Relaxed structures from a DFT study of an adlayer of N(CH3)3 on Al-terminated Al3Ta(110)

They can include metastable forms and reference structures, such as a clean host or a free molecule. Learned potentials proposed many of the starting structures, and made any amorphous part.

A slab (Al66C15H45N5Ta18), relaxed in rev-vdW-DF2 with the first 48 atoms held:
149
Lattice="10.8783 0 0 -2.7196 12.8247 0 0 0 25" pbc="T T F"
Al 1.36 2.138 6
Al 4.079 2.138 6
Al 6.799 2.138 6
Al 9.518 2.138 6
Al -1.36 6.412 6
Al 1.36 6.412 6
Al 4.079 6.412 6
Al 6.799 6.412 6
Al -1.36 10.687 6
Al 1.36 10.687 6
Al 4.079 10.687 6
Al 6.799 10.687 6
Al 0 0 7.36
Ta 2.72 0 7.36
Al 5.439 0 7.36
Ta 8.159 0 7.36
Ta 0 4.275 7.36
Al 2.72 4.275 7.36
Ta 5.439 4.275 7.36
Al 8.159 4.275 7.36
Al 0 8.55 7.36
Ta 2.72 8.55 7.36
Al 5.439 8.55 7.36
Ta 8.159 8.55 7.36
Al 1.36 2.138 8.72
Al 4.079 2.138 8.72
Al 6.799 2.138 8.72
Al 9.518 2.138 8.72
Al -1.36 6.412 8.72
Al 1.36 6.412 8.72
Al 4.079 6.412 8.72
Al 6.799 6.412 8.72
Al -1.36 10.687 8.72
Al 1.36 10.687 8.72
Al 4.079 10.687 8.72
Al 6.799 10.687 8.72
Ta 0 0 10.079
Al 2.72 0 10.079
Ta 5.439 0 10.079
Al 8.159 0 10.079
Al 0 4.275 10.079
Ta 2.72 4.275 10.079
Al 5.439 4.275 10.079
Ta 8.159 4.275 10.079
Ta 0 8.55 10.079
Al 2.72 8.55 10.079
Ta 5.439 8.55 10.079
Al 8.159 8.55 10.079
Al 1.359 2.138 11.366
Al 6.799 2.138 11.4
Al 1.362 6.412 11.416
Al 4.086 6.412 11.395
Al 6.801 6.41 11.447
Al 9.515 6.408 11.378
Al -1.362 10.687 11.405
Al 1.363 10.691 11.377
Al 4.078 10.69 11.448
Al 6.792 10.688 11.398
Al 4.084 2.139 11.451
Al 9.513 2.136 11.452
Ta 2.713 0.012 12.783
Ta 0.006 4.261 12.784
Ta 5.45 4.284 12.802
Ta 8.163 8.541 12.772
Ta 2.716 8.559 12.772
Ta 5.426 12.817 12.802
Al 10.863 0.014 12.975
Al 2.733 4.265 12.975
Al 0.001 8.547 12.971
Al 5.44 8.55 13.03
Al 2.709 12.82 13.049
Al 8.17 4.278 13.052
Al 1.361 2.138 13.93
Al 6.797 2.137 13.994
Al -1.319 6.422 13.965
Al 4.079 6.41 13.996
Al -1.374 10.692 14.024
Al 1.319 10.677 13.961
Al 6.797 10.691 14.002
Al 1.372 6.409 14.051
Al 9.517 2.106 14.207
Al 4.078 2.167 14.2
Al 6.83 6.44 14.182
Al 4.049 10.657 14.182
H 0.493 0.483 16.074
H 2.219 3.811 16.115
H 3.784 4.609 16.164
H 7.092 12.504 16.198
H 8.866 7.8 16.393
H 7.357 8.704 16.432
H 1.954 9.361 16.399
H 1.986 11.681 16.414
N 9.731 1.757 16.503
N 3.865 2.541 16.527
H 7.432 4.525 16.488
H 8.915 5.501 16.471
N 7.126 6.604 16.494
H 3.434 8.413 16.496
N 3.725 10.509 16.517
H 3.501 12.597 16.485
C 10.433 0.468 16.647
H 7.819 0.923 16.609
H 2.127 1.367 16.647
H 0.591 2.927 16.607
H 5.785 3.364 16.605
C 3.176 3.835 16.652
H 5.216 7.43 16.807
C 7.904 5.427 16.901
C 7.866 7.826 16.85
C 2.941 9.316 16.881
H 5.591 9.617 16.902
C 2.98 11.717 16.886
H 9.985 3.784 17.03
H 5.302 5.662 16.953
H 5.582 11.394 16.964
H 3.618 0.525 17.079
H 5.675 1.67 17.149
H 7.922 2.621 17.143
C -0.365 2.83 17.132
H -1.837 10.598 17.144
C 3.083 1.478 17.168
C 8.427 1.649 17.163
C 5.177 2.645 17.171
C 5.826 6.597 17.176
C 5.013 10.492 17.221
H -0.182 11.214 17.306
H 10.646 0.245 17.71
H 3.01 4.092 17.719
C -0.979 10.669 17.831
H 7.977 5.355 18.005
H 7.957 7.915 17.951
H 2.82 9.253 17.981
H -0.614 9.634 18.036
H 2.868 11.801 17.987
H 8.543 1.322 18.217
H 2.9 1.704 18.237
H -0.184 2.61 18.203
H 5.077 2.979 18.225
H 5.955 6.692 18.274
H 4.863 10.453 18.319
H 7.541 10.675 19.003
N -1.362 11.377 19.043
H 0.583 12.058 19.44
C 8.393 10.728 19.697
C -0.233 11.521 19.947
H 8.632 9.689 20.027
H 0.165 10.537 20.292
H 8.087 11.305 20.582
H -0.532 12.1 20.833

A slab (Al66C15H45N5Ta18), relaxed in rev-vdW-DF2 with the first 48 atoms held:
149
Lattice="10.8783 0 0 -2.7196 12.8247 0 0 0 25" pbc="T T F"
Al 1.36 2.138 6
Al 4.079 2.138 6
Al 6.799 2.138 6
Al 9.518 2.138 6
Al -1.36 6.412 6
Al 1.36 6.412 6
Al 4.079 6.412 6
Al 6.799 6.412 6
Al -1.36 10.687 6
Al 1.36 10.687 6
Al 4.079 10.687 6
Al 6.799 10.687 6
Al 0 0 7.36
Ta 2.72 0 7.36
Al 5.439 0 7.36
Ta 8.159 0 7.36
Ta 0 4.275 7.36
Al 2.72 4.275 7.36
Ta 5.439 4.275 7.36
Al 8.159 4.275 7.36
Al 0 8.55 7.36
Ta 2.72 8.55 7.36
Al 5.439 8.55 7.36
Ta 8.159 8.55 7.36
Al 1.36 2.138 8.72
Al 4.079 2.138 8.72
Al 6.799 2.138 8.72
Al 9.518 2.138 8.72
Al -1.36 6.412 8.72
Al 1.36 6.412 8.72
Al 4.079 6.412 8.72
Al 6.799 6.412 8.72
Al -1.36 10.687 8.72
Al 1.36 10.687 8.72
Al 4.079 10.687 8.72
Al 6.799 10.687 8.72
Ta 0 0 10.079
Al 2.72 0 10.079
Ta 5.439 0 10.079
Al 8.159 0 10.079
Al 0 4.275 10.079
Ta 2.72 4.275 10.079
Al 5.439 4.275 10.079
Ta 8.159 4.275 10.079
Ta 0 8.55 10.079
Al 2.72 8.55 10.079
Ta 5.439 8.55 10.079
Al 8.159 8.55 10.079
Al 1.36 2.137 11.364
Al 4.084 2.137 11.442
Al 6.8 2.137 11.393
Al 9.515 2.136 11.447
Al 1.362 6.413 11.411
Al 4.085 6.411 11.395
Al 9.515 6.41 11.379
Al -1.361 10.686 11.418
Al 1.364 10.69 11.384
Al 4.079 10.688 11.45
Al 6.794 10.685 11.394
Al 6.8 6.411 11.452
Ta 2.716 0.01 12.779
Ta 0.005 4.264 12.78
Ta 5.448 4.275 12.797
Ta 8.164 8.535 12.782
Ta 2.716 8.56 12.777
Ta 5.434 12.819 12.799
Al 10.868 0.01 12.976
Al 2.732 4.257 12.976
Al 8.169 4.285 13.04
Al 5.439 8.547 13.042
Al 0.002 8.553 12.973
Al 2.712 12.817 13.05
Al 1.358 2.137 13.926
Al 6.806 2.138 13.978
Al -1.323 6.425 13.968
Al 1.372 6.404 14.035
Al 4.077 6.397 13.996
Al 1.332 10.675 13.979
Al 6.808 10.689 13.995
Al -1.365 10.691 14.055
Al 4.077 2.147 14.178
Al 9.522 2.121 14.189
Al 6.812 6.415 14.197
Al 4.07 10.684 14.188
H 0.451 0.485 16.105
H 2.288 3.704 16.178
H 3.874 4.459 16.204
H 2.785 8.677 16.242
H 7.023 12.558 16.167
H 7.948 4.565 16.309
H 8.368 8.128 16.35
H 4.535 8.467 16.289
N 9.723 1.806 16.512
N 3.906 2.37 16.461
H 5.876 3.078 16.548
H 9.121 5.904 16.524
N 7.079 6.467 16.503
N 3.9 10.447 16.515
C 10.374 0.492 16.647
H 7.76 1.089 16.579
H 2.098 1.315 16.59
H 0.628 2.9 16.614
H 0.369 8.357 16.628
H 1.823 10.823 16.581
C 3.265 3.679 16.679
H 6.67 8.521 16.663
C 3.701 9.011 16.748
H 6.001 10.44 16.746
H 2.87 12.257 16.735
H 3.536 0.319 16.804
C 8.144 5.509 16.839
H 5 6.654 16.886
C 7.476 7.823 16.913
C 3.092 1.293 17.044
H 5.672 1.375 17.006
H 10.061 3.832 17.004
H 5.656 5.011 16.989
H 1.353 6.198 17.007
C 2.754 11.206 17.027
C 5.229 2.373 17.088
C -0.336 2.855 17.13
H 5.2 11.982 17.109
C 8.413 1.752 17.165
H 7.967 2.752 17.183
C 5.861 6.059 17.216
C 5.113 10.897 17.207
H 10.536 0.24 17.715
C 0.136 8.436 17.703
H 3.148 3.884 17.762
H 3.649 8.79 17.834
H -0.785 9.03 17.809
H 8.189 5.341 17.935
H 7.677 7.857 18.002
H 3.006 1.416 18.142
C 1.119 6.277 18.082
H 2.683 11.127 18.131
H 8.502 1.381 18.206
H -0.176 2.649 18.208
H 5.162 2.654 18.159
H 0.961 8.991 18.207
H 5.993 6.175 18.311
N -0.056 7.111 18.271
H 5.075 10.629 18.282
H 0.926 5.265 18.472
H 2.02 6.681 18.607
C -0.433 7.184 19.67
H -1.35 7.782 19.781
H -0.628 6.173 20.061
H 0.359 7.651 20.304

A slab (Al66C15H45N5Ta18), relaxed in rev-vdW-DF2 with the first 48 atoms held:
149
Lattice="10.8783 0 0 -2.7196 12.8247 0 0 0 25" pbc="T T F"
Al 1.36 2.138 6
Al 4.079 2.138 6
Al 6.799 2.138 6
Al 9.518 2.138 6
Al -1.36 6.412 6
Al 1.36 6.412 6
Al 4.079 6.412 6
Al 6.799 6.412 6
Al -1.36 10.687 6
Al 1.36 10.687 6
Al 4.079 10.687 6
Al 6.799 10.687 6
Al 0 0 7.36
Ta 2.72 0 7.36
Al 5.439 0 7.36
Ta 8.159 0 7.36
Ta 0 4.275 7.36
Al 2.72 4.275 7.36
Ta 5.439 4.275 7.36
Al 8.159 4.275 7.36
Al 0 8.55 7.36
Ta 2.72 8.55 7.36
Al 5.439 8.55 7.36
Ta 8.159 8.55 7.36
Al 1.36 2.138 8.72
Al 4.079 2.138 8.72
Al 6.799 2.138 8.72
Al 9.518 2.138 8.72
Al -1.36 6.412 8.72
Al 1.36 6.412 8.72
Al 4.079 6.412 8.72
Al 6.799 6.412 8.72
Al -1.36 10.687 8.72
Al 1.36 10.687 8.72
Al 4.079 10.687 8.72
Al 6.799 10.687 8.72
Ta 0 0 10.079
Al 2.72 0 10.079
Ta 5.439 0 10.079
Al 8.159 0 10.079
Al 0 4.275 10.079
Ta 2.72 4.275 10.079
Al 5.439 4.275 10.079
Ta 8.159 4.275 10.079
Ta 0 8.55 10.079
Al 2.72 8.55 10.079
Ta 5.439 8.55 10.079
Al 8.159 8.55 10.079
Al 1.359 2.138 11.366
Al 6.799 2.137 11.4
Al 1.362 6.412 11.416
Al 4.086 6.412 11.395
Al 6.801 6.41 11.447
Al 9.515 6.408 11.378
Al -1.362 10.687 11.405
Al 1.363 10.691 11.377
Al 4.078 10.69 11.448
Al 6.792 10.688 11.398
Al 4.084 2.139 11.451
Al 9.513 2.136 11.453
Ta 2.713 0.012 12.783
Ta 0.006 4.261 12.785
Ta 5.45 4.284 12.802
Ta 8.163 8.54 12.772
Ta 2.717 8.559 12.772
Ta 5.427 12.817 12.803
Al 10.863 0.014 12.975
Al 2.733 4.265 12.975
Al 0.001 8.547 12.971
Al 5.44 8.55 13.03
Al 2.709 12.82 13.05
Al 8.17 4.278 13.052
Al 1.36 2.138 13.931
Al 6.797 2.137 13.995
Al -1.318 6.422 13.965
Al 4.079 6.41 13.997
Al -1.374 10.691 14.024
Al 1.32 10.677 13.962
Al 6.797 10.691 14.002
Al 1.372 6.409 14.051
Al 9.517 2.106 14.208
Al 4.078 2.167 14.2
Al 6.83 6.44 14.182
Al 4.049 10.656 14.182
H 0.493 0.48 16.075
H 2.218 3.808 16.116
H 3.783 4.606 16.166
H 7.093 12.501 16.2
H 8.87 7.793 16.395
H 7.361 8.698 16.44
H 1.959 9.354 16.401
H 1.987 11.673 16.424
N 9.732 1.753 16.508
N 3.866 2.538 16.526
H 7.434 4.518 16.48
H 8.917 5.493 16.465
N 7.129 6.597 16.494
H 3.44 8.408 16.492
N 3.729 10.504 16.517
H 3.501 12.592 16.49
C 10.433 0.464 16.649
H 7.819 0.92 16.614
H 2.127 1.365 16.645
H 0.59 2.925 16.612
H 5.785 3.361 16.606
C 3.176 3.832 16.654
H 5.222 7.426 16.817
C 7.907 5.418 16.896
C 7.871 7.817 16.854
C 2.947 9.309 16.88
H 5.598 9.614 16.894
C 2.983 11.71 16.891
H 9.985 3.779 17.044
H 5.304 5.656 16.951
H 5.585 11.39 16.965
H 3.618 0.521 17.074
H 5.675 1.667 17.148
C -0.363 2.824 17.139
C 3.084 1.474 17.165
C 8.429 1.644 17.17
C 5.177 2.642 17.171
H 7.924 2.616 17.152
C 5.831 6.589 17.18
C 5.019 10.486 17.218
H -1.867 10.601 17.153
H -0.211 11.22 17.284
H 10.648 0.239 17.712
H 3.01 4.087 17.72
C -0.995 10.669 17.823
H 7.982 5.342 18
H 7.964 7.902 17.955
H 2.829 9.243 17.98
H -0.623 9.633 18.012
H 2.876 11.793 17.993
H 8.545 1.314 18.223
H 2.902 1.698 18.236
H -0.178 2.6 18.209
H 5.077 2.973 18.225
H 5.963 6.677 18.277
H 4.871 10.441 18.317
H 7.549 10.664 19.043
N -1.353 11.367 19.049
H 0.599 12.043 19.412
C 8.416 10.711 19.719
C -0.207 11.502 19.93
H 8.662 9.669 20.034
H 0.198 10.515 20.258
H 8.128 11.28 20.616
H -0.487 12.072 20.828

A slab (Al66C15H45N5Ta18), relaxed in rev-vdW-DF2 with the first 48 atoms held:
149
Lattice="10.8783 0 0 -2.7196 12.8247 0 0 0 25" pbc="T T F"
Al 1.36 2.138 6
Al 4.079 2.138 6
Al 6.799 2.138 6
Al 9.518 2.138 6
Al -1.36 6.412 6
Al 1.36 6.412 6
Al 4.079 6.412 6
Al 6.799 6.412 6
Al -1.36 10.687 6
Al 1.36 10.687 6
Al 4.079 10.687 6
Al 6.799 10.687 6
Al 0 0 7.36
Ta 2.72 0 7.36
Al 5.439 0 7.36
Ta 8.159 0 7.36
Ta 0 4.275 7.36
Al 2.72 4.275 7.36
Ta 5.439 4.275 7.36
Al 8.159 4.275 7.36
Al 0 8.55 7.36
Ta 2.72 8.55 7.36
Al 5.439 8.55 7.36
Ta 8.159 8.55 7.36
Al 1.36 2.138 8.72
Al 4.079 2.138 8.72
Al 6.799 2.138 8.72
Al 9.518 2.138 8.72
Al -1.36 6.412 8.72
Al 1.36 6.412 8.72
Al 4.079 6.412 8.72
Al 6.799 6.412 8.72
Al -1.36 10.687 8.72
Al 1.36 10.687 8.72
Al 4.079 10.687 8.72
Al 6.799 10.687 8.72
Ta 0 0 10.079
Al 2.72 0 10.079
Ta 5.439 0 10.079
Al 8.159 0 10.079
Al 0 4.275 10.079
Ta 2.72 4.275 10.079
Al 5.439 4.275 10.079
Ta 8.159 4.275 10.079
Ta 0 8.55 10.079
Al 2.72 8.55 10.079
Ta 5.439 8.55 10.079
Al 8.159 8.55 10.079
Al 1.353 2.138 11.398
Al 4.077 2.137 11.404
Al 6.803 2.141 11.378
Al 9.517 2.14 11.448
Al -1.36 6.412 11.4
Al 4.079 6.412 11.366
Al -1.358 10.685 11.447
Al 1.357 10.683 11.378
Al 4.082 10.687 11.416
Al 6.806 10.687 11.395
Al 1.355 6.411 11.453
Al 6.804 6.414 11.451
Ta 8.156 0.009 12.772
Ta -0.012 4.266 12.803
Ta 5.433 4.287 12.783
Ta 2.726 8.535 12.785
Ta 8.17 8.559 12.802
Ta 0.005 12.815 12.772
Al 0.001 -0.001 13.03
Al 2.704 4.289 12.975
Al 8.148 4.27 13.05
Al 5.453 8.54 12.975
Al 2.721 12.822 12.971
Al 0.011 8.553 13.051
Al 4.08 6.412 13.931
Al 1.358 2.141 14.002
Al 4.066 2.142 14.023
Al 6.759 2.127 13.962
Al 9.517 6.412 13.995
Al 1.402 10.697 13.964
Al 6.799 10.685 13.997
Al 4.092 10.684 14.051
Al 9.489 2.106 14.182
Al 1.359 6.381 14.207
Al 6.799 6.442 14.2
Al -1.329 10.714 14.181
H 3.214 4.754 16.077
H 4.939 8.082 16.117
H 1.655 3.95 16.197
H 6.504 8.88 16.166
H 1.927 0.144 16.439
H 7.4 0.804 16.399
H 7.432 3.123 16.424
H 0.715 12.061 16.395
N 9.172 1.952 16.516
H 8.947 4.04 16.49
N 1.575 6.027 16.508
N 6.587 6.812 16.525
H -0.724 8.789 16.474
H 0.76 9.763 16.463
N -1.028 10.869 16.492
H 6.161 12.681 16.49
C 2.275 4.737 16.649
H -0.338 5.194 16.612
H 4.849 5.636 16.643
H 3.313 7.196 16.613
H 8.506 7.636 16.605
C 5.897 8.105 16.653
H 7.944 11.698 16.816
C 8.389 0.758 16.878
H 0.161 1.059 16.89
C 8.428 3.159 16.891
C -0.251 9.688 16.892
H 8.025 9.929 16.949
C -0.284 12.088 16.853
H 0.151 2.836 16.963
H 1.83 8.053 17.041
H 3.585 2.044 17.142
H 6.342 4.795 17.073
H 8.397 5.941 17.144
C 2.358 7.098 17.139
C 10.462 1.932 17.216
C 5.806 5.746 17.164
C 0.271 5.919 17.169
H -0.233 6.891 17.151
C 7.898 6.915 17.169
C 8.552 10.861 17.178
H 5.239 2.672 17.265
H 2.488 4.51 17.712
H 5.732 8.36 17.72
C 4.462 2.112 17.806
H 8.271 0.692 17.979
H 4.841 1.077 17.983
H 8.322 3.24 17.993
H -0.178 9.61 17.996
H -0.192 12.171 17.954
H 0.387 5.588 18.221
H 5.624 5.97 18.234
H 2.541 6.875 18.209
H 7.799 7.246 18.224
H 10.315 1.886 18.315
H -2.194 10.948 18.276
H 2.136 2.083 19.042
N 4.109 2.797 19.04
H 6.059 3.482 19.395
C 3.008 2.129 19.713
C 5.261 2.931 19.914
H 3.263 1.085 20.017
H 5.675 1.943 20.228
H 2.724 2.688 20.616
H 4.985 3.49 20.82

A slab (Al66C18H54N6Ta18), relaxed in rev-vdW-DF2 with the first 48 atoms held:
162
Lattice="10.8783 0 0 -2.7196 12.8247 0 0 0 25" pbc="T T F"
Al 1.36 2.138 6
Al 4.079 2.138 6
Al 6.799 2.138 6
Al 9.518 2.138 6
Al -1.36 6.412 6
Al 1.36 6.412 6
Al 4.079 6.412 6
Al 6.799 6.412 6
Al -1.36 10.687 6
Al 1.36 10.687 6
Al 4.079 10.687 6
Al 6.799 10.687 6
Al 0 0 7.36
Ta 2.72 0 7.36
Al 5.439 0 7.36
Ta 8.159 0 7.36
Ta 0 4.275 7.36
Al 2.72 4.275 7.36
Ta 5.439 4.275 7.36
Al 8.159 4.275 7.36
Al 0 8.55 7.36
Ta 2.72 8.55 7.36
Al 5.439 8.55 7.36
Ta 8.159 8.55 7.36
Al 1.36 2.138 8.72
Al 4.079 2.138 8.72
Al 6.799 2.138 8.72
Al 9.518 2.138 8.72
Al -1.36 6.412 8.72
Al 1.36 6.412 8.72
Al 4.079 6.412 8.72
Al 6.799 6.412 8.72
Al -1.36 10.687 8.72
Al 1.36 10.687 8.72
Al 4.079 10.687 8.72
Al 6.799 10.687 8.72
Ta 0 0 10.079
Al 2.72 0 10.079
Ta 5.439 0 10.079
Al 8.159 0 10.079
Al 0 4.275 10.079
Ta 2.72 4.275 10.079
Al 5.439 4.275 10.079
Ta 8.159 4.275 10.079
Ta 0 8.55 10.079
Al 2.72 8.55 10.079
Ta 5.439 8.55 10.079
Al 8.159 8.55 10.079
Al 1.357 2.138 11.4
Al 4.083 2.135 11.409
Al 6.802 2.132 11.391
Al -1.36 6.411 11.403
Al 1.358 6.412 11.416
Al 4.08 6.414 11.409
Al 6.797 6.411 11.414
Al -1.364 10.691 11.444
Al 1.359 10.685 11.37
Al 4.08 10.688 11.448
Al 6.798 10.694 11.376
Al 9.522 2.136 11.456
Ta 8.162 0.006 12.807
Ta 0.006 4.274 12.775
Ta 5.439 4.273 12.783
Ta 2.712 8.553 12.776
Ta 8.15 8.559 12.78
Ta 0.002 12.812 12.789
Al 2.724 4.283 12.99
Al 8.165 4.264 13.007
Al -0.015 8.563 12.984
Al 5.424 8.555 12.991
Al 2.731 12.794 13.02
Al 0.004 0.021 13.065
Al 1.362 10.683 13.938
Al 6.796 10.691 13.945
Al 4.078 2.128 14.031
Al 6.78 2.123 13.992
Al 1.374 2.152 14.01
Al -1.361 6.422 14.024
Al 1.356 6.422 14.049
Al 4.077 6.41 14.045
Al 6.799 6.421 14.043
Al 9.517 2.194 14.211
Al 4.067 10.644 14.201
Al -1.374 10.664 14.194
H 0.49 9.279 16.11
H 5.919 9.251 16.17
H 0.353 3.787 16.401
H 9.7 4.68 16.381
H 4.432 8.321 16.421
H -1.009 8.374 16.357
N 4.167 10.413 16.434
N -1.235 10.466 16.421
H 0.371 11.843 16.418
H 5.75 11.79 16.438
N 9.493 2.581 16.48
H 7.604 3.534 16.538
H 0.35 1.432 16.743
H 7.562 1.762 16.747
H 3.483 3.118 16.717
C 4.981 9.219 16.741
C -0.439 9.252 16.695
H 2.392 9.325 16.694
H 7.852 9.403 16.692
H 9.704 0.506 16.777
C -0.661 3.818 16.825
H 2.215 11.103 16.82
H -1.201 12.538 16.808
H 4.157 12.49 16.756
H 7.709 11.18 16.859
H 4.863 1.19 17.025
C 8.116 2.676 17
H 5.835 5.838 17.024
C 4.802 11.626 16.967
C -0.563 11.66 16.966
C 10.187 1.439 17.095
H 8.065 6.675 17.075
C 2.852 10.246 17.071
C 8.337 10.308 17.078
H 1.876 6.779 17.547
C 3.348 3.182 17.809
H -0.199 9.169 17.772
H 5.208 9.153 17.82
H -0.61 3.934 17.926
H 0.157 6.614 17.981
H -0.361 11.53 18.047
C 4.76 1.269 18.12
H 2.414 2.628 18.077
H 8.12 2.808 18.099
H 3.205 4.239 18.075
C 5.803 5.868 18.126
H 4.972 11.536 18.058
H 10.175 1.514 18.2
C 8.031 6.73 18.176
H 2.955 10.179 18.171
H 8.464 10.216 18.175
H 3.931 0.593 18.44
H 4.763 6.057 18.431
C 1.18 6.605 18.384
N 4.516 2.651 18.492
H 6.096 4.864 18.505
H 8.661 7.572 18.501
H 5.688 0.912 18.593
H 8.473 5.789 18.586
N 6.665 6.934 18.622
H 1.378 5.588 18.796
H 3.391 7.864 19.05
N 1.331 7.645 19.393
C 4.398 2.797 19.931
C 2.697 7.693 19.885
C 6.606 7.03 20.07
H -0.636 7.454 20.107
H 4.265 3.859 20.19
H 3.531 2.229 20.347
H 5.313 2.432 20.422
H 2.997 6.745 20.394
H 5.572 7.214 20.395
H 7.233 7.867 20.417
C 0.394 7.453 20.488
H 6.964 6.1 20.573
H 2.81 8.516 20.607
H 0.56 6.488 21.023
H 0.498 8.27 21.217
